Relaxed structures from a DFT study of gaseous InCl3(CO); name: carbonyltrichloroindium

They can include metastable forms and fragments. An ion may have rearranged or come apart. Learned potentials proposed many of the starting structures.

The neutral form of InCl3(CO) (1 C, 3 Cl, 1 In and 1 O atoms, singlet), relaxed in ωB97X-D3(BJ):
6
pbc="F F F"
In 0.775 0.022 0.558
Cl 2.027 -1.353 -0.793
Cl 1.034 2.3 0.394
Cl -0.289 -0.866 2.393
C -1.319 -0.042 -0.95
O -2.228 -0.061 -1.602

The cation of InCl3(CO) (1 C, 3 Cl, 1 In and 1 O atoms, charge +1, doublet), relaxed in ωB97X-D3(BJ):
6
pbc="F F F"
In 0.461 0.329 0.633
Cl 1.629 -1.729 0.387
Cl 0.904 2.506 0.856
Cl -0.614 -1.419 1.834
C -0.882 0.191 -1.393
O -1.498 0.122 -2.317

The anion of InCl3(CO) (1 C, 3 Cl, 1 In and 1 O atoms, charge -1, doublet), relaxed in ωB97X-D3(BJ):
6
pbc="F F F"
In 0.407 -0.105 -0.248
Cl -0.452 -0.472 -2.452
Cl 1.526 -2.084 0.48
Cl 1.995 1.675 -0.329
C -1.164 0.441 1.374
O -2.312 0.545 1.174

The neutral form of InCl2(CO) (1 C, 2 Cl, 1 In and 1 O atoms, doublet), relaxed in ωB97X-D3(BJ):
5
pbc="F F F"
In -0.904 -0.954 -0.78
Cl -2.037 -0.648 1.253
Cl -0.706 0.918 -2.182
C 1.418 0.071 0.578
O 2.229 0.613 1.132

The cation of InCl2(CO) (1 C, 2 Cl, 1 In and 1 O atoms, charge +1, singlet), relaxed in ωB97X-D3(BJ):
5
pbc="F F F"
In -0.936 -0.32 -0.401
Cl -1.826 -1.26 1.4
Cl -0.719 0.388 -2.492
C 1.253 0.428 0.538
O 2.229 0.764 0.955

The anion of InCl2(CO) (1 C, 2 Cl, 1 In and 1 O atoms, charge -1, singlet), relaxed in ωB97X-D3(BJ):
5
pbc="F F F"
In -1.139 -1.192 -1.089
Cl -1.74 -0.545 1.302
Cl -0.437 1.132 -1.869
C 1.469 -0.133 0.524
O 1.846 0.738 1.132
